Relaxed structures from a DFT study of the reaction H(g) + H* → H2(g) (abstraction by a radical) at a surface Si atom on H-covered Si0.75Ge0.25(001)-2×1, strained to the lattice of Si (−1.0%)

They can include metastable forms and reference structures, such as a clean host or a free molecule. Learned potentials proposed many of the starting structures, and made any amorphous part.

A slab (Ge27H48Si85), relaxed in r2SCAN+rVV10 with the first 64 atoms held:
160
Lattice="15.3748 0 0 0 15.3748 0 0 0 25" pbc="T T F"
H 1.922 0.796 6.033
H 5.766 0.796 6.033
H 9.609 0.796 6.033
H 13.453 0.758 6
H 1.922 3.047 6.033
H 5.766 3.047 6.033
H 9.609 3.047 6.033
H 13.453 3.085 6
H 1.922 4.64 6.033
H 5.766 4.64 6.033
H 9.609 4.602 6
H 13.453 4.602 6
H 1.922 6.891 6.033
H 5.766 6.891 6.033
H 9.609 6.929 6
H 13.453 6.929 6
H 1.922 8.446 6
H 5.766 8.483 6.033
H 9.609 8.483 6.033
H 13.453 8.483 6.033
H 5.766 10.735 6.033
H 9.609 10.735 6.033
H 13.453 10.735 6.033
H 1.922 10.773 6
H 1.922 12.327 6.033
H 5.766 12.327 6.033
H 9.609 12.327 6.033
H 13.453 12.327 6.033
H 1.922 14.579 6.033
H 5.766 14.579 6.033
H 9.609 14.579 6.033
H 13.453 14.579 6.033
Si 1.922 1.922 7.009
Si 5.766 1.922 7.009
Si 9.609 1.922 7.009
Ge 13.453 1.922 7.009
Si 1.922 5.766 7.009
Si 5.766 5.766 7.009
Ge 9.609 5.766 7.009
Ge 13.453 5.766 7.009
Ge 1.922 9.609 7.009
Si 5.766 9.609 7.009
Si 9.609 9.609 7.009
Si 13.453 9.609 7.009
Si 1.922 13.453 7.009
Si 5.766 13.453 7.009
Si 9.609 13.453 7.009
Si 13.453 13.453 7.009
Si 0 1.922 8.391
Ge 3.844 1.922 8.391
Si 7.687 1.922 8.391
Si 11.531 1.922 8.391
Ge 0 5.766 8.391
Si 3.844 5.766 8.391
Si 7.687 5.766 8.391
Si 11.531 5.766 8.391
Si 0 9.609 8.391
Si 3.844 9.609 8.391
Si 7.687 9.609 8.391
Si 11.531 9.609 8.391
Ge 0 13.453 8.391
Ge 3.844 13.453 8.391
Si 7.687 13.453 8.391
Si 11.531 13.453 8.391
Si 7.634 3.847 9.74
Si 11.577 3.843 9.739
Si 7.681 11.53 9.741
Si 11.546 11.531 9.741
Si 7.658 0 9.76
Ge 11.563 -0.001 9.793
Si 15.347 0.025 9.778
Si 15.345 3.818 9.776
Si 3.859 3.868 9.77
Si 0.005 7.713 9.764
Si 3.865 7.69 9.752
Ge 7.652 7.686 9.793
Ge 11.546 7.689 9.78
Si 3.856 11.508 9.763
Si 15.37 11.505 9.764
Ge 3.874 15.371 9.842
Si 9.613 11.529 11.047
Si 1.883 0.006 11.106
Si 1.915 3.844 11.062
Ge 9.604 3.846 11.061
Si 1.933 7.691 11.062
Si 9.607 7.693 11.123
Si 1.927 11.522 11.066
Si 9.577 15.372 11.083
Si 13.484 0.009 11.241
Si 5.755 3.848 11.181
Si 13.446 3.809 11.197
Si 5.724 7.688 11.211
Ge 13.495 7.713 11.246
Ge 13.456 11.533 11.217
Ge 5.774 11.551 11.212
Si 5.809 15.353 11.246
Si 1.909 1.938 12.4
Si 9.606 1.904 12.412
Si 1.905 5.765 12.384
Si 9.625 5.778 12.431
Si 1.922 9.605 12.395
Si 9.626 9.628 12.404
Si 1.921 13.444 12.395
Si 9.594 13.442 12.376
Ge 5.738 1.934 12.638
Si 13.421 1.921 12.626
Ge 5.731 5.761 12.64
Si 13.493 13.476 12.633
Ge 13.46 5.723 12.666
Ge 5.769 9.585 12.679
Si 13.461 9.629 12.688
Si 5.785 13.469 12.668
Ge 0.071 1.938 13.926
Si 11.418 1.921 13.891
Si 3.694 1.952 13.903
Si 0.133 5.764 13.917
Si 3.686 5.762 13.903
Si 11.417 5.765 13.931
Si 0.117 9.613 13.902
Si 3.706 9.581 13.916
Si 7.837 9.619 13.921
Si 11.433 9.611 13.907
Si 0.117 13.44 13.899
Si 7.813 13.435 13.901
Si 3.742 13.457 13.875
Ge 11.447 13.456 13.893
Ge 7.794 1.901 13.959
Ge 7.8 5.799 13.96
Si 10.824 0.018 15.142
Si 3.12 3.856 15.144
Si 0.702 7.693 15.13
Si 3.105 7.674 15.138
Si 10.848 7.698 15.145
Si 0.691 11.528 15.135
Si 8.418 11.534 15.137
Si 10.821 11.514 15.143
Si 0.687 15.347 15.142
Ge 3.127 0.002 15.155
Si 10.881 3.835 15.15
Si 0.723 3.873 15.172
Si 8.447 7.742 15.18
Ge 3.134 11.533 15.158
Si 8.425 15.319 15.161
Ge 8.448 3.845 15.253
H 11.385 0.013 16.525
H 11.481 3.811 16.517
H 3.695 3.856 16.522
H 0.147 7.692 16.516
H 3.653 7.664 16.526
H 11.413 7.715 16.526
H 0.137 11.527 16.52
H 7.87 11.542 16.526
H 11.368 11.528 16.532
H 0.141 15.332 16.53
H 0.176 3.887 16.56
H 7.914 7.76 16.574
H 3.699 11.551 16.585
H 7.889 15.292 16.554
H 3.698 15.37 16.58
H 7.906 3.844 16.69

A slab (Ge27H47Si85, net moment 1 μB), relaxed in r2SCAN+rVV10 with the first 64 atoms held:
159
Lattice="15.3748 0 0 0 15.3748 0 0 0 25" pbc="T T F"
H 1.922 0.796 6.033
H 5.766 0.796 6.033
H 9.609 0.796 6.033
H 13.453 0.758 6
H 1.922 3.047 6.033
H 5.766 3.047 6.033
H 9.609 3.047 6.033
H 13.453 3.085 6
H 1.922 4.64 6.033
H 5.766 4.64 6.033
H 9.609 4.602 6
H 13.453 4.602 6
H 1.922 6.891 6.033
H 5.766 6.891 6.033
H 9.609 6.929 6
H 13.453 6.929 6
H 1.922 8.446 6
H 5.766 8.483 6.033
H 9.609 8.483 6.033
H 13.453 8.483 6.033
H 5.766 10.735 6.033
H 9.609 10.735 6.033
H 13.453 10.735 6.033
H 1.922 10.773 6
H 1.922 12.327 6.033
H 5.766 12.327 6.033
H 9.609 12.327 6.033
H 13.453 12.327 6.033
H 1.922 14.579 6.033
H 5.766 14.579 6.033
H 9.609 14.579 6.033
H 13.453 14.579 6.033
Si 1.922 1.922 7.009
Si 5.766 1.922 7.009
Si 9.609 1.922 7.009
Ge 13.453 1.922 7.009
Si 1.922 5.766 7.009
Si 5.766 5.766 7.009
Ge 9.609 5.766 7.009
Ge 13.453 5.766 7.009
Ge 1.922 9.609 7.009
Si 5.766 9.609 7.009
Si 9.609 9.609 7.009
Si 13.453 9.609 7.009
Si 1.922 13.453 7.009
Si 5.766 13.453 7.009
Si 9.609 13.453 7.009
Si 13.453 13.453 7.009
Si 0 1.922 8.391
Ge 3.844 1.922 8.391
Si 7.687 1.922 8.391
Si 11.531 1.922 8.391
Ge 0 5.766 8.391
Si 3.844 5.766 8.391
Si 7.687 5.766 8.391
Si 11.531 5.766 8.391
Si 0 9.609 8.391
Si 3.844 9.609 8.391
Si 7.687 9.609 8.391
Si 11.531 9.609 8.391
Ge 0 13.453 8.391
Ge 3.844 13.453 8.391
Si 7.687 13.453 8.391
Si 11.531 13.453 8.391
Si 7.635 3.847 9.741
Si 11.578 3.844 9.739
Si 7.683 11.529 9.741
Si 11.547 11.531 9.741
Si 7.658 0 9.759
Ge 11.564 -0.001 9.793
Si 15.347 0.025 9.778
Si 15.346 3.818 9.775
Si 3.858 3.868 9.77
Si 0.004 7.713 9.764
Si 3.864 7.69 9.752
Ge 7.651 7.686 9.794
Ge 11.544 7.689 9.782
Si 3.856 11.508 9.763
Si 15.372 11.506 9.764
Ge 3.873 15.371 9.842
Si 9.615 11.531 11.047
Si 1.883 0.006 11.107
Si 1.914 3.844 11.062
Ge 9.605 3.847 11.063
Si 1.932 7.691 11.062
Si 9.604 7.694 11.128
Si 1.927 11.522 11.066
Si 9.578 15.372 11.081
Si 13.485 0.008 11.241
Si 5.755 3.846 11.18
Si 13.448 3.808 11.195
Si 5.724 7.688 11.21
Ge 13.495 7.713 11.247
Ge 13.458 11.534 11.216
Ge 5.775 11.552 11.212
Si 5.809 15.353 11.245
Si 1.909 1.937 12.4
Si 9.607 1.903 12.411
Si 1.904 5.765 12.384
Si 9.628 5.78 12.437
Si 1.922 9.605 12.396
Si 9.629 9.629 12.407
Si 1.921 13.444 12.395
Si 9.595 13.444 12.375
Ge 5.738 1.932 12.637
Si 13.422 1.92 12.626
Ge 5.725 5.76 12.637
Si 13.494 13.476 12.633
Ge 13.462 5.721 12.666
Ge 5.767 9.585 12.677
Si 13.463 9.631 12.688
Si 5.785 13.469 12.668
Ge 0.071 1.938 13.927
Si 11.418 1.92 13.89
Si 3.694 1.951 13.903
Si 0.134 5.763 13.918
Si 3.684 5.762 13.904
Si 11.422 5.761 13.934
Si 0.117 9.613 13.903
Si 3.706 9.581 13.917
Si 7.831 9.622 13.922
Si 11.437 9.616 13.908
Si 0.118 13.44 13.899
Si 7.814 13.436 13.899
Si 3.742 13.457 13.875
Ge 11.448 13.456 13.892
Ge 7.795 1.897 13.957
Ge 7.788 5.791 13.963
Si 10.824 0.018 15.141
Si 3.121 3.855 15.145
Si 0.702 7.693 15.13
Si 3.105 7.673 15.139
Si 8.464 7.74 15.141
Si 10.858 7.699 15.143
Si 0.692 11.529 15.135
Si 8.418 11.537 15.137
Si 10.821 11.516 15.144
Si 0.687 15.346 15.142
Ge 3.127 0.002 15.155
Si 10.881 3.832 15.151
Si 0.724 3.873 15.173
Ge 3.134 11.534 15.159
Si 8.426 15.318 15.161
Ge 8.448 3.838 15.253
H 11.386 0.014 16.524
H 11.479 3.805 16.518
H 3.696 3.857 16.522
H 0.147 7.692 16.516
H 3.653 7.663 16.527
H 11.423 7.717 16.523
H 0.138 11.528 16.521
H 7.869 11.548 16.526
H 11.367 11.532 16.533
H 0.142 15.331 16.531
H 0.177 3.887 16.562
H 3.7 11.552 16.586
H 7.888 15.292 16.553
H 3.698 15.37 16.58
H 7.904 3.835 16.689
